Relaxed structures from a DFT study of B on Si's site next to C on N's site in Si3N4 (P63/m)

They can include metastable forms and reference structures, such as a clean host or a free molecule. Learned potentials proposed many of the starting structures, and made any amorphous part.

A periodic cell (BCN95Si71, charge +1, net moment 1 μB), relaxed in HSE06:
168
Lattice="0 -13.1593 0 11.3963 -6.5797 0 -3.7988 6.5797 11.6104" pbc="T T T"
N 8.616 -15.338 0.725
Si 5.393 -14.675 0.734
Si 10.016 -14.32 0.712
N 5.221 -12.946 0.742
N 1.373 -11.191 0.721
N 8.975 -11.195 0.733
Si -0.209 -10.488 0.713
N -0.003 -8.776 0.68
N 4.81 -8.744 0.715
Si 1.581 -8.095 0.689
N 1.4 -6.373 0.711
N 9 -6.357 0.728
N 5.176 -4.628 0.738
Si 3.591 -3.913 0.727
N 1.02 -2.176 0.734
N 3.804 -2.195 0.728
Si 2.422 -1.155 0.727
Si 7.398 -10.485 0.769
Si 9.21 -8.063 0.827
Si 6.224 -7.739 0.762
N 7.618 -8.77 0.878
N 2.407 -8.546 2.148
N 10.381 -17.558 2.168
Si 7.817 -15.837 2.181
N 6.235 -15.135 2.18
N 2.397 -13.36 2.174
N 10.003 -13.373 2.165
Si 5.171 -12.004 2.197
Si 9.818 -11.655 2.172
Si 2.207 -11.64 2.173
N 3.797 -10.96 2.179
N 6.586 -10.969 2.233
Si 3.988 -9.246 2.158
N 6.209 -6.797 2.227
Si 1.374 -5.423 2.166
Si 8.991 -5.431 2.177
Si 6.014 -5.057 2.194
N -0.006 -4.373 2.172
N 2.78 -4.415 2.173
N 7.61 -4.398 2.202
Si 0.224 -2.659 2.196
N 10.089 -8.393 2.31
N 8.617 -15.323 3.633
Si 5.396 -14.702 3.632
Si 10.022 -14.311 3.624
N 5.162 -12.986 3.623
N 1.368 -11.193 3.624
N 8.99 -11.232 3.628
Si -0.209 -10.481 3.619
N 0 -8.771 3.615
N 4.76 -8.731 3.62
Si 1.585 -8.093 3.611
B 9.743 -7.748 3.604
N 1.399 -6.37 3.623
N 9.095 -6.428 3.619
N 5.17 -4.566 3.622
Si 3.572 -3.902 3.626
N 1.096 -2.209 3.614
N 3.81 -2.199 3.635
Si 2.453 -1.146 3.623
Si 7.401 -10.607 3.717
Si 6.127 -7.674 3.714
C 7.402 -8.861 4.418
N -1.262 -1.793 4.908
Si 0.25 -2.661 5.037
Si 5.112 -12.086 5.095
Si 2.19 -11.645 5.079
N 6.581 -11.207 5.11
N 3.787 -10.982 5.082
Si 3.976 -9.272 5.068
N 2.409 -8.551 5.074
N -1.396 -6.789 5.085
N 6.042 -6.681 5.108
Si 1.381 -5.427 5.08
Si 8.979 -5.418 5.051
Si -1.561 -5.072 5.074
Si 5.981 -4.97 5.09
N 0.006 -4.37 5.078
N 2.784 -4.416 5.087
N 7.602 -4.381 5.058
Si 7.816 -2.661 5.085
N 6.222 -1.976 5.1
N 2.393 -0.204 5.079
N -1.019 2.177 5.072
N 7.556 -8.792 5.945
Si 9.263 -8.035 6.354
N 8.61 -15.328 6.543
N 1.365 -11.196 6.533
N 8.99 -11.171 6.523
Si 7.374 -10.609 6.486
Si -0.215 -10.486 6.528
N -0.005 -8.775 6.531
N 4.808 -8.777 6.522
Si 1.58 -8.096 6.53
Si -1.38 -7.736 6.537
Si 6.118 -7.675 6.481
N 1.401 -6.372 6.535
N 8.967 -6.363 6.503
Si 3.566 -3.901 6.547
N 1.016 -2.17 6.513
N 3.779 -2.197 6.546
Si 2.416 -1.146 6.535
N 5.146 -12.995 6.563
N 5.171 -4.547 6.556
Si 5.375 -1.55 6.562
Si 0.194 -2.67 7.945
N -1.427 -1.978 7.862
Si 5.156 -12.021 7.986
N 3.791 -10.969 7.985
N 6.576 -10.978 7.956
Si 3.994 -9.259 7.986
N 2.42 -8.544 7.981
N -1.414 -6.783 7.985
N 6.2 -6.796 7.952
Si 1.375 -5.426 7.992
Si -1.584 -5.064 7.986
Si 6.006 -5.045 7.982
N -0.005 -4.382 7.978
N 2.772 -4.405 8.002
N 7.596 -4.385 7.975
Si 7.802 -2.667 7.997
N 6.214 -1.977 8.02
N 2.385 -0.206 7.992
Si -2.425 1.16 7.969
Si 2.198 1.514 7.988
N -1.021 2.167 7.976
N 7.588 -8.777 9.303
Si 7.389 -10.494 9.416
N -0.004 -8.774 9.43
N 4.81 -8.756 9.428
Si 1.585 -8.095 9.438
Si -1.385 -7.735 9.44
Si 6.205 -7.739 9.414
N 1.408 -6.369 9.447
N -2.426 -4.609 9.428
N 5.165 -4.628 9.437
N 0.984 -2.152 9.405
Si -2.216 -1.515 9.363
Si 2.408 -1.155 9.444
N -2.394 0.203 9.409
N 5.216 0.207 9.444
N 1.37 1.96 9.442
Si -0.212 2.669 9.433
N -2.792 4.411 9.449
Si 3.585 -3.91 9.455
N 3.791 -2.195 9.477
Si 5.385 -1.521 9.482
N -1.393 -1.97 10.832
Si 5.176 -11.998 10.886
N 3.795 -10.965 10.888
N 6.579 -10.976 10.867
Si 4.003 -9.251 10.887
N 2.423 -8.544 10.888
N -1.404 -6.783 10.887
N 6.193 -6.794 10.867
Si 1.383 -5.418 10.901
Si -1.587 -5.061 10.884
Si 6.008 -5.067 10.885
N 0 -4.38 10.884
N 2.783 -4.387 10.92
N 7.595 -4.389 10.876
Si 0.2 -2.664 10.866
Si 7.8 -2.671 10.904
N 2.403 -0.219 10.909
Si -2.419 1.152 10.871
Si 2.209 1.508 10.895
N -1.016 2.168 10.883
N 6.21 -1.97 10.954

A periodic cell (BCN95Si71), relaxed in HSE06:
168
Lattice="0 -13.1593 0 11.3963 -6.5797 0 -3.7988 6.5797 11.6104" pbc="T T T"
N 8.616 -15.335 0.722
Si 5.384 -14.677 0.732
Si 10.02 -14.321 0.71
N 5.221 -12.947 0.737
N 1.373 -11.191 0.724
N 8.962 -11.212 0.723
Si -0.214 -10.493 0.722
N 0.001 -8.779 0.687
N 4.799 -8.743 0.713
Si 1.585 -8.093 0.704
Si 6.207 -7.734 0.746
N 1.4 -6.371 0.718
N 9.008 -6.375 0.738
N 5.177 -4.616 0.731
Si 3.589 -3.911 0.728
N 3.787 -2.192 0.728
Si 2.393 -1.159 0.74
Si 7.389 -10.49 0.751
N 7.581 -8.776 0.837
Si 9.181 -8.096 0.845
N 0.967 -2.148 0.761
N 10.378 -17.567 2.173
Si 7.818 -15.845 2.18
N 6.231 -15.137 2.177
N 2.396 -13.357 2.18
N 10.01 -13.377 2.16
Si 5.182 -11.999 2.192
Si 9.812 -11.655 2.171
Si 2.211 -11.638 2.177
N 3.802 -10.96 2.179
N 6.589 -10.963 2.215
Si 4.004 -9.244 2.17
N 2.418 -8.544 2.159
N 6.195 -6.79 2.199
Si 8.993 -5.473 2.218
Si 1.365 -5.411 2.171
Si 6.021 -5.054 2.186
N -0.014 -4.369 2.176
N 2.781 -4.414 2.173
N 7.616 -4.401 2.193
Si 0.131 -2.632 2.227
N 9.936 -8.522 2.342
N 8.617 -15.322 3.632
Si 5.393 -14.696 3.631
Si 10.025 -14.312 3.623
N 5.183 -12.976 3.622
N 8.977 -11.274 3.626
N 1.375 -11.187 3.628
Si -0.213 -10.49 3.623
N 0.004 -8.775 3.618
N 4.808 -8.744 3.621
Si 1.589 -8.092 3.617
N 1.401 -6.368 3.623
N 9.034 -6.44 3.643
N 5.174 -4.563 3.615
Si 3.576 -3.899 3.623
N 1.061 -2.194 3.617
N 3.802 -2.192 3.634
Si 2.428 -1.151 3.626
Si 7.425 -10.534 3.683
B 9.259 -8.029 3.734
Si 6.202 -7.694 3.678
C 7.709 -8.727 4.183
Si 8.977 -5.442 5.041
N -1.281 -1.844 4.986
Si 5.142 -12.054 5.081
Si 2.198 -11.644 5.079
N 6.57 -11.105 5.074
N 3.793 -10.976 5.08
Si 4.001 -9.265 5.062
N 2.426 -8.545 5.073
N -1.385 -6.793 5.087
N 6.064 -6.697 5.078
Si 1.38 -5.42 5.077
Si -1.56 -5.072 5.069
Si 5.991 -4.986 5.077
N 0.009 -4.369 5.08
N 2.788 -4.412 5.082
N 7.603 -4.377 5.075
Si 7.818 -2.666 5.087
Si 0.222 -2.641 5.051
N 6.226 -1.971 5.095
N 2.394 -0.204 5.082
N -1.022 2.179 5.077
N 7.613 -8.76 5.926
Si 9.271 -8.045 6.397
Si 6.164 -7.688 6.45
N 8.613 -15.325 6.547
N 5.184 -12.973 6.548
N 1.371 -11.192 6.534
N 8.981 -11.185 6.519
Si -0.215 -10.488 6.526
Si 7.388 -10.55 6.453
N 0.003 -8.775 6.534
N 4.829 -8.771 6.519
Si 1.589 -8.096 6.526
Si -1.374 -7.737 6.537
N 1.406 -6.372 6.531
N 8.979 -6.361 6.522
N 5.172 -4.564 6.544
Si 3.574 -3.899 6.539
N 1.025 -2.176 6.526
N 3.79 -2.191 6.544
Si 2.417 -1.149 6.535
Si 5.384 -1.535 6.554
N 6.585 -10.944 7.936
N 6.217 -6.805 7.934
N -1.416 -1.977 7.906
Si 5.178 -12.003 7.979
N 3.8 -10.964 7.981
Si 4.007 -9.253 7.977
N 2.428 -8.542 7.978
N -1.412 -6.786 7.989
Si 1.375 -5.426 7.985
Si -1.59 -5.065 7.981
Si 6.011 -5.055 7.97
N -0.007 -4.386 7.979
N 2.774 -4.404 7.992
N 7.596 -4.382 7.984
Si 0.196 -2.672 7.954
Si 7.802 -2.665 8.001
N 6.216 -1.971 8.016
N 2.39 -0.203 7.99
Si -2.422 1.162 7.972
Si 2.207 1.519 7.985
N -1.018 2.174 7.98
N 7.594 -8.773 9.317
Si 7.39 -10.49 9.412
N -0.004 -8.772 9.431
N 4.812 -8.75 9.426
Si 1.587 -8.096 9.434
Si -1.389 -7.736 9.445
Si 6.211 -7.737 9.405
N 1.408 -6.371 9.44
N -2.429 -4.615 9.428
N 5.164 -4.638 9.426
Si 3.586 -3.911 9.443
N 0.989 -2.159 9.414
Si -2.212 -1.508 9.384
Si 2.407 -1.155 9.439
N -2.392 0.209 9.419
N 5.229 0.215 9.438
N 1.374 1.968 9.438
Si -0.211 2.672 9.434
N 3.79 -2.194 9.464
Si 5.384 -1.516 9.479
N -2.798 4.414 9.46
N -1.392 -1.968 10.848
Si 5.183 -12.008 10.9
N 3.8 -10.968 10.886
N 6.581 -10.976 10.868
Si 4.005 -9.253 10.885
N 2.421 -8.548 10.886
N -1.413 -6.788 10.894
N 6.199 -6.796 10.861
Si 1.379 -5.422 10.894
Si -1.593 -5.065 10.886
Si 6.005 -5.069 10.881
N -0.005 -4.385 10.881
N 2.778 -4.394 10.901
N 7.591 -4.386 10.883
Si 0.196 -2.668 10.87
Si 7.781 -2.664 10.918
N 2.393 -0.212 10.896
Si -2.424 1.158 10.878
Si 2.211 1.515 10.89
N -1.019 2.173 10.884
N 6.188 -1.979 10.95

A periodic cell (BCN95Si71, charge -1, net moment 1 μB), relaxed in HSE06:
168
Lattice="0 -13.1593 0 11.3963 -6.5797 0 -3.7988 6.5797 11.6104" pbc="T T T"
N 8.617 -15.332 0.725
Si 5.386 -14.682 0.73
Si 10.024 -14.318 0.72
N 5.203 -12.958 0.728
N 1.374 -11.191 0.726
N 8.968 -11.199 0.729
Si -0.214 -10.491 0.728
Si 7.386 -10.488 0.742
N 0.005 -8.778 0.71
N 4.811 -8.752 0.715
Si 1.591 -8.096 0.711
Si 6.211 -7.725 0.734
N 1.405 -6.372 0.72
N 8.995 -6.373 0.733
N 5.176 -4.589 0.72
Si 3.584 -3.906 0.724
N 1 -2.166 0.743
N 3.791 -2.191 0.727
Si 2.405 -1.156 0.735
N 7.588 -8.771 0.778
Si 9.192 -8.094 0.815
N 10.378 -17.562 2.176
Si 7.819 -15.842 2.181
N 6.23 -15.133 2.179
N 2.395 -13.361 2.18
N 10.014 -13.376 2.167
Si 5.182 -12.009 2.183
Si 9.815 -11.651 2.179
Si 2.213 -11.638 2.178
N 3.803 -10.964 2.177
N 6.586 -11.006 2.183
Si 4.014 -9.246 2.177
N 2.425 -8.544 2.166
N 6.149 -6.76 2.164
Si 8.991 -5.468 2.214
Si 1.37 -5.413 2.172
Si 6.012 -5.042 2.175
N -0.005 -4.37 2.173
N 2.786 -4.413 2.174
N 7.612 -4.394 2.186
Si 0.158 -2.632 2.208
N 10.005 -8.486 2.276
N 8.619 -15.325 3.633
Si 5.395 -14.685 3.635
Si 10.026 -14.312 3.629
N 5.203 -12.963 3.632
N 8.971 -11.294 3.629
N 1.379 -11.187 3.628
Si -0.211 -10.492 3.627
Si 7.433 -10.503 3.63
N 0.006 -8.776 3.625
N 4.812 -8.734 3.623
C 7.745 -8.714 3.628
Si 1.592 -8.092 3.621
B 9.236 -8.041 3.628
Si 6.236 -7.705 3.625
N 1.402 -6.367 3.625
N 9.059 -6.433 3.627
N 5.178 -4.586 3.627
Si 3.586 -3.905 3.628
N 1.04 -2.184 3.628
N 3.803 -2.192 3.631
Si 2.42 -1.156 3.63
Si 8.99 -5.468 5.041
Si 0.158 -2.632 5.048
N -1.391 -1.906 4.979
Si 5.182 -12.01 5.081
Si 2.213 -11.639 5.078
N 3.804 -10.964 5.079
N 6.586 -11.006 5.077
Si 4.015 -9.246 5.07
N 2.426 -8.544 5.076
N -1.383 -6.796 5.092
N 6.15 -6.76 5.087
Si 1.37 -5.412 5.077
Si -1.581 -5.072 5.079
Si 6.012 -5.042 5.08
N -0.005 -4.37 5.081
N 2.786 -4.413 5.081
N 7.612 -4.394 5.072
Si 7.818 -2.682 5.085
N 6.229 -1.974 5.092
N 2.395 -0.202 5.079
N -1.018 2.177 5.078
Si 9.193 -8.093 6.44
N 8.614 -15.331 6.543
N 5.203 -12.959 6.537
N 1.375 -11.191 6.529
N 8.968 -11.199 6.529
Si -0.213 -10.492 6.525
Si 7.386 -10.489 6.517
N 0.004 -8.778 6.539
N 4.814 -8.753 6.53
N 7.589 -8.771 6.478
Si 1.591 -8.096 6.527
Si -1.374 -7.739 6.539
Si 6.213 -7.725 6.516
N 1.405 -6.371 6.53
N 8.994 -6.373 6.521
N 5.176 -4.589 6.535
Si 3.584 -3.905 6.532
N 1 -2.166 6.513
N 3.79 -2.191 6.537
Si 5.385 -1.524 6.544
Si 2.405 -1.156 6.526
N -1.39 -1.97 7.937
Si 5.179 -12.01 7.987
N 3.799 -10.968 7.984
N 6.579 -10.985 7.978
Si 4.009 -9.253 7.979
N 2.425 -8.546 7.982
N -1.408 -6.786 7.99
N 6.184 -6.783 7.977
Si 1.375 -5.424 7.982
Si -1.593 -5.061 7.98
Si 6.006 -5.057 7.982
N -0.004 -4.386 7.983
N 2.779 -4.407 7.985
N 7.595 -4.384 7.985
Si 0.196 -2.666 7.96
Si 7.803 -2.671 7.994
N 6.217 -1.968 8.004
N 2.386 -0.206 7.981
Si -2.424 1.149 7.965
Si 2.208 1.517 7.98
N -1.02 2.171 7.978
Si 7.383 -10.488 9.431
N -0.004 -8.774 9.435
N 4.814 -8.752 9.432
N 7.593 -8.774 9.413
Si 1.587 -8.099 9.434
Si -1.386 -7.734 9.442
Si 6.216 -7.731 9.426
N 1.407 -6.374 9.435
N -2.429 -4.613 9.434
N 5.167 -4.613 9.436
Si 3.584 -3.908 9.44
N 1.006 -2.171 9.419
Si -2.211 -1.52 9.398
Si 2.411 -1.154 9.433
N -2.394 0.205 9.422
N 5.206 0.205 9.443
N 1.372 1.97 9.431
Si -0.215 2.67 9.429
N -2.792 4.411 9.449
N 3.791 -2.193 9.451
Si 5.385 -1.52 9.468
Si 5.175 -12.01 10.9
N 3.798 -10.965 10.884
N 6.578 -10.987 10.884
Si 4.009 -9.252 10.886
N 2.424 -8.547 10.885
N -1.411 -6.785 10.891
N 6.191 -6.786 10.879
Si 1.378 -5.427 10.89
Si -1.592 -5.061 10.886
Si 6.005 -5.06 10.888
N -0.002 -4.387 10.883
N 2.779 -4.404 10.893
N 7.594 -4.386 10.882
Si 0.206 -2.671 10.874
Si 7.793 -2.667 10.907
N -1.378 -1.966 10.862
N 6.206 -1.972 10.929
N 2.383 -0.204 10.883
Si -2.424 1.152 10.876
Si 2.208 1.522 10.884
N -1.02 2.171 10.881

A periodic cell (BCN95Si71, charge +1, net moment 1 μB), relaxed in DD-r2SCAN (24.8% exact exchange):
168
Lattice="0 -13.1054 0 11.3496 -6.5527 0 -3.7832 6.5527 11.5686" pbc="T T T"
N 8.581 -15.276 0.722
Si 5.373 -14.612 0.731
Si 9.976 -14.263 0.71
N 5.201 -12.891 0.739
N 8.943 -11.15 0.731
N 1.371 -11.146 0.718
Si -0.203 -10.445 0.71
N 0 -8.74 0.678
N 4.791 -8.71 0.713
Si 1.577 -8.06 0.687
N 1.397 -6.346 0.709
N 8.966 -6.329 0.725
N 5.159 -4.609 0.735
Si 3.582 -3.897 0.724
N 1.017 -2.169 0.731
N 3.791 -2.187 0.726
Si 2.413 -1.153 0.725
Si 7.372 -10.443 0.766
Si 9.173 -8.029 0.824
Si 6.199 -7.709 0.759
N 7.589 -8.735 0.874
N 2.397 -8.511 2.141
N 10.343 -17.485 2.16
Si 7.785 -15.771 2.173
N 6.21 -15.071 2.172
N 2.39 -13.308 2.166
N 9.965 -13.321 2.157
Si 5.153 -11.954 2.188
Si 2.201 -11.595 2.165
Si 9.782 -11.609 2.164
N 3.784 -10.915 2.171
N 6.564 -10.925 2.224
Si 3.972 -9.208 2.151
N 6.184 -6.77 2.219
Si 1.374 -5.399 2.159
Si 8.958 -5.406 2.169
Si 5.993 -5.037 2.186
N -0.002 -4.356 2.164
N 2.773 -4.395 2.166
N 7.582 -4.379 2.193
Si 0.225 -2.649 2.188
N 10.049 -8.36 2.3
N 8.583 -15.261 3.62
Si 5.375 -14.638 3.619
Si 9.981 -14.255 3.611
N 5.144 -12.93 3.61
N 8.959 -11.188 3.615
N 1.367 -11.148 3.611
Si -0.204 -10.439 3.606
N 0.002 -8.736 3.603
N 4.742 -8.698 3.607
Si 1.58 -8.058 3.599
B 9.708 -7.714 3.591
N 9.058 -6.398 3.606
N 1.397 -6.342 3.61
N 5.154 -4.549 3.609
Si 3.563 -3.887 3.613
N 1.091 -2.202 3.601
N 3.796 -2.189 3.622
Si 2.443 -1.144 3.611
Si 7.377 -10.569 3.702
Si 6.1 -7.641 3.699
C 7.378 -8.824 4.394
N -1.256 -1.786 4.893
Si 8.945 -5.394 5.034
N 7.573 -4.363 5.04
Si 0.25 -2.65 5.02
Si 5.096 -12.034 5.077
Si 2.184 -11.601 5.061
N 6.559 -11.159 5.092
N 3.773 -10.938 5.064
Si 3.96 -9.234 5.05
N 2.399 -8.516 5.056
N -1.387 -6.763 5.066
N 6.019 -6.656 5.09
Si 1.381 -5.403 5.062
Si -1.55 -5.053 5.056
Si 5.959 -4.953 5.072
N 0.009 -4.353 5.06
N 2.778 -4.396 5.068
Si 7.783 -2.649 5.067
N 6.197 -1.966 5.081
N 2.384 -0.206 5.061
N -1.011 2.169 5.054
N 7.529 -8.755 5.932
Si 9.225 -8.001 6.333
N 8.576 -15.267 6.519
N 5.127 -12.939 6.539
N 1.363 -11.151 6.51
N 8.958 -11.127 6.499
Si 7.349 -10.565 6.463
Si -0.209 -10.444 6.504
N -0.003 -8.739 6.508
N 4.789 -8.743 6.498
Si 1.575 -8.061 6.506
Si -1.374 -7.706 6.513
Si 6.094 -7.646 6.459
N 1.398 -6.344 6.512
N 8.932 -6.335 6.48
N 5.154 -4.531 6.532
Si 3.557 -3.886 6.524
N 1.013 -2.163 6.49
N 3.767 -2.188 6.523
Si 5.354 -1.54 6.538
Si 2.407 -1.144 6.512
N -1.42 -1.969 7.834
N 6.553 -10.931 7.927
N 6.177 -6.771 7.923
N -0.002 -4.365 7.95
N 7.567 -4.367 7.947
Si 0.193 -2.659 7.917
Si -2.411 1.157 7.941
N -1.012 2.16 7.947
Si 5.139 -11.969 7.958
N 3.778 -10.925 7.957
Si 3.977 -9.221 7.957
N 2.411 -8.508 7.953
N -1.405 -6.758 7.956
Si 1.374 -5.402 7.963
Si -1.574 -5.045 7.957
Si 5.985 -5.027 7.953
N 2.766 -4.386 7.973
Si 7.77 -2.655 7.968
N 6.189 -1.968 7.991
N 2.378 -0.208 7.963
Si 2.192 1.505 7.959
N 7.56 -8.741 9.272
Si -2.205 -1.507 9.33
Si 7.364 -10.452 9.382
N -0.002 -8.739 9.396
N 4.791 -8.721 9.394
Si 1.58 -8.059 9.404
Si -1.378 -7.705 9.405
Si 6.181 -7.709 9.38
N 1.405 -6.341 9.412
N -2.412 -4.592 9.394
N 5.149 -4.61 9.403
Si 3.575 -3.894 9.421
N 3.778 -2.186 9.443
N 0.981 -2.145 9.372
Si 5.365 -1.513 9.448
Si 2.399 -1.152 9.41
N -2.382 0.204 9.375
N 5.197 0.208 9.41
N 1.369 1.95 9.408
Si -0.207 2.658 9.399
N -2.78 4.392 9.414
Si 5.159 -11.947 10.847
N 3.782 -10.92 10.849
N 6.557 -10.93 10.828
Si 3.986 -9.213 10.847
N 2.414 -8.508 10.848
N -1.396 -6.758 10.848
N 6.17 -6.769 10.827
Si -1.578 -5.043 10.845
Si 5.987 -5.049 10.846
N 0.003 -4.363 10.844
N 7.567 -4.371 10.838
Si 0.199 -2.653 10.827
N -1.387 -1.961 10.793
Si -2.405 1.149 10.832
N -1.008 2.16 10.843
Si 1.382 -5.394 10.861
N 2.776 -4.368 10.88
Si 7.768 -2.66 10.864
N 6.185 -1.961 10.914
N 2.396 -0.22 10.869
Si 2.203 1.5 10.855

A periodic cell (BCN95Si71), relaxed in DD-r2SCAN (24.8% exact exchange):
168
Lattice="0 -13.1054 0 11.3496 -6.5527 0 -3.7832 6.5527 11.5686" pbc="T T T"
N 8.58 -15.274 0.719
Si 5.363 -14.615 0.73
Si 9.978 -14.264 0.708
N 5.199 -12.892 0.734
N 8.928 -11.167 0.721
N 1.37 -11.146 0.722
Si -0.209 -10.45 0.719
Si 7.362 -10.448 0.749
N 0.002 -8.743 0.686
N 4.779 -8.709 0.711
Si 1.579 -8.058 0.702
Si 6.181 -7.704 0.743
N 1.396 -6.342 0.715
N 8.972 -6.346 0.735
N 5.158 -4.597 0.728
Si 3.578 -3.895 0.726
N 3.774 -2.183 0.726
Si 2.384 -1.156 0.737
N 7.551 -8.74 0.834
Si 9.144 -8.06 0.84
N 0.965 -2.142 0.757
N 10.339 -17.493 2.165
Si 7.785 -15.779 2.172
N 6.204 -15.074 2.169
N 2.387 -13.305 2.172
N 9.97 -13.325 2.153
Si 5.162 -11.949 2.184
Si 2.203 -11.593 2.17
Si 9.775 -11.61 2.163
N 3.787 -10.915 2.171
N 6.564 -10.919 2.207
Si 3.985 -9.207 2.162
N 2.407 -8.509 2.152
N 6.168 -6.763 2.191
Si 1.363 -5.388 2.163
Si 8.959 -5.447 2.209
Si 5.998 -5.034 2.178
N -0.011 -4.353 2.168
N 2.773 -4.394 2.166
N 7.586 -4.382 2.184
Si 0.133 -2.622 2.218
N 9.9 -8.486 2.327
N 8.581 -15.261 3.619
Si 5.371 -14.632 3.618
Si 9.983 -14.256 3.61
N 5.163 -12.92 3.61
N 8.944 -11.228 3.613
N 1.372 -11.143 3.615
Si -0.208 -10.448 3.611
N 0.005 -8.739 3.606
N 4.785 -8.709 3.609
Si 1.582 -8.057 3.604
N 9 -6.407 3.63
N 1.398 -6.34 3.611
N 5.156 -4.546 3.603
Si 3.565 -3.884 3.61
N 1.056 -2.187 3.605
N 3.788 -2.183 3.621
Si 2.418 -1.149 3.613
Si 7.397 -10.498 3.669
B 9.224 -7.993 3.717
Si 6.17 -7.661 3.664
C 7.676 -8.692 4.145
Si 3.982 -9.227 5.046
Si 8.943 -5.418 5.024
Si 0.22 -2.631 5.034
N -1.277 -1.838 4.973
Si 5.124 -12.002 5.064
Si 2.191 -11.599 5.061
N 6.547 -11.058 5.057
N 3.778 -10.932 5.062
N 2.415 -8.51 5.056
N -1.378 -6.768 5.069
N 6.041 -6.674 5.061
Si 1.378 -5.396 5.059
Si -1.551 -5.053 5.052
Si 5.969 -4.969 5.059
N 0.011 -4.352 5.062
N 2.78 -4.393 5.064
N 7.573 -4.359 5.057
Si 7.784 -2.654 5.069
N 6.199 -1.961 5.077
N 2.385 -0.206 5.064
N -1.015 2.172 5.059
N 7.58 -8.726 5.926
Si 7.362 -10.506 6.433
Si 9.23 -8.01 6.376
Si 6.138 -7.66 6.43
N 8.576 -15.264 6.524
N 5.163 -12.917 6.525
N 1.368 -11.148 6.51
N 8.948 -11.14 6.496
Si -0.21 -10.446 6.503
N 0.004 -8.739 6.511
N 4.807 -8.736 6.496
Si 1.582 -8.06 6.503
Si -1.369 -7.708 6.514
N 1.402 -6.343 6.508
N 8.943 -6.332 6.498
N 5.154 -4.547 6.521
Si 3.564 -3.883 6.515
N 1.02 -2.169 6.503
N 3.776 -2.182 6.52
Si 5.363 -1.525 6.531
Si 2.406 -1.147 6.512
N 6.561 -10.9 7.908
Si 3.988 -9.215 7.949
N 6.191 -6.779 7.907
Si 5.988 -5.037 7.943
Si 0.194 -2.661 7.926
N -1.411 -1.968 7.879
Si -2.41 1.159 7.943
Si 5.159 -11.952 7.951
N 3.785 -10.92 7.953
N 2.417 -8.507 7.95
N -1.404 -6.761 7.96
Si 1.372 -5.401 7.957
Si -1.582 -5.047 7.952
N -0.006 -4.368 7.951
N 2.765 -4.385 7.963
N 7.566 -4.364 7.956
Si 7.769 -2.654 7.972
N 6.189 -1.962 7.986
N 2.382 -0.205 7.961
Si 2.199 1.51 7.956
N -1.012 2.166 7.952
N 7.564 -8.737 9.287
Si 7.363 -10.447 9.378
N -0.003 -8.736 9.398
N 4.792 -8.716 9.392
Si 1.581 -8.061 9.4
Si -1.383 -7.706 9.411
Si 6.185 -7.707 9.372
N 1.403 -6.343 9.406
N -2.416 -4.597 9.394
N 5.146 -4.619 9.392
Si 3.575 -3.895 9.41
N 0.985 -2.152 9.381
N 3.776 -2.185 9.43
Si -2.203 -1.5 9.351
Si 5.362 -1.508 9.444
Si 2.397 -1.152 9.405
N -2.382 0.21 9.386
N 5.207 0.216 9.404
N 1.371 1.959 9.404
Si -0.207 2.661 9.4
N -2.787 4.394 9.425
N 3.786 -10.923 10.846
N 6.557 -10.93 10.829
Si 3.988 -9.214 10.846
N 2.41 -8.511 10.847
N 6.175 -6.77 10.822
Si 5.983 -5.051 10.842
Si -1.585 -5.047 10.847
N -0.004 -4.367 10.842
N 7.561 -4.368 10.844
Si 0.194 -2.657 10.831
N -1.387 -1.959 10.809
Si -2.411 1.155 10.839
N -1.012 2.166 10.845
Si 5.164 -11.956 10.861
N -1.406 -6.762 10.855
Si 1.376 -5.398 10.855
N 2.769 -4.375 10.862
Si 7.748 -2.653 10.878
N 6.163 -1.97 10.91
N 2.385 -0.213 10.857
Si 2.204 1.507 10.851
